Relaxed structures: GaAlBi2

In GaAlBi2, one Bi atom in 14 (next to 3 Al and 1 Ga) was replaced by Sb or Te. All runs used one cell of 28 atoms, in which the atoms and the lattice relaxed.

Sb substituting for Bi (next to 3 Al and 1 Ga) in GaAlBi2 (R3m), 1 in 14, relaxed in r2SCAN:
{"group": "R3", "cell": {"a": 11.878, "c": 21.977}, "sites": [["Al", "3a", 0, 0, 0.214], ["Al", "9b", 0.0462, 0.8135, 0.8799], ["Al", "9b", 0.1439, 0.4287, 0.214], ["Bi", "3a", 0, 0, 0.3394], ["Bi", "9b", 0.0471, 0.8099, 0.0056], ["Bi", "9b", 0.0488, 0.8093, 0.5055], ["Bi", "9b", 0.1427, 0.4273, 0.8395], ["Bi", "9b", 0.1435, 0.4297, 0.3398], ["Ga", "3a", 0, 0, 0.7168], ["Ga", "9b", 0.0477, 0.8091, 0.3805], ["Ga", "9b", 0.1426, 0.4288, 0.7146], ["Sb", "3a", 0, 0, 0.8389]]}

Sb substituting for Bi (next to 3 Al and 1 Ga) in GaAlBi2 (R3m), 1 in 14, relaxed in PBEsol:
{"group": "R3", "cell": {"a": 11.842, "c": 21.899}, "sites": [["Al", "3a", 0, 0, 0.6431], ["Al", "9b", 0.0486, 0.2379, 0.3098], ["Al", "9b", 0.1469, 0.7127, 0.6439], ["Bi", "3a", 0, 0, 0.5176], ["Bi", "9b", 0.047, 0.2369, 0.184], ["Bi", "9b", 0.0489, 0.2395, 0.6843], ["Bi", "9b", 0.1426, 0.7156, 0.0184], ["Bi", "9b", 0.1432, 0.7137, 0.5181], ["Ga", "3a", 0, 0, 0.1404], ["Ga", "9b", 0.047, 0.2379, 0.8092], ["Ga", "9b", 0.1425, 0.7144, 0.1435], ["Sb", "3a", 0, 0, 0.0184]]}

Te substituting for Bi (next to 3 Al and 1 Ga) in GaAlBi2 (R3m), 1 in 14, relaxed in r2SCAN:
{"group": "R3", "cell": {"a": 11.919, "c": 22.108}, "sites": [["Al", "3a", 0, 0, 0.2147], ["Al", "9b", 0.0472, 0.8084, 0.8817], ["Al", "9b", 0.1449, 0.4284, 0.2147], ["Bi", "3a", 0, 0, 0.3393], ["Bi", "9b", 0.0472, 0.8111, 0.0063], ["Bi", "9b", 0.0503, 0.811, 0.505], ["Bi", "9b", 0.1412, 0.426, 0.3398], ["Bi", "9b", 0.142, 0.4275, 0.8393], ["Ga", "3a", 0, 0, 0.7097], ["Ga", "9b", 0.0458, 0.8086, 0.38], ["Ga", "9b", 0.143, 0.4286, 0.7146], ["Te", "3a", 0, 0, 0.8391]]}

Te substituting for Bi (next to 3 Al and 1 Ga) in GaAlBi2 (R3m), 1 in 14, relaxed in PBEsol:
{"group": "R3", "cell": {"a": 11.877, "c": 22.028}, "sites": [["Al", "3a", 0, 0, 0.929], ["Al", "9b", 0.0468, 0.8088, 0.596], ["Al", "9b", 0.1456, 0.4286, 0.9291], ["Bi", "3a", 0, 0, 0.0536], ["Bi", "9b", 0.047, 0.8114, 0.7207], ["Bi", "9b", 0.0508, 0.8113, 0.219], ["Bi", "9b", 0.1413, 0.4261, 0.0542], ["Bi", "9b", 0.1418, 0.4273, 0.5537], ["Ga", "3a", 0, 0, 0.4243], ["Ga", "9b", 0.0455, 0.8083, 0.094], ["Ga", "9b", 0.1427, 0.4285, 0.4291], ["Te", "3a", 0, 0, 0.5529]]}
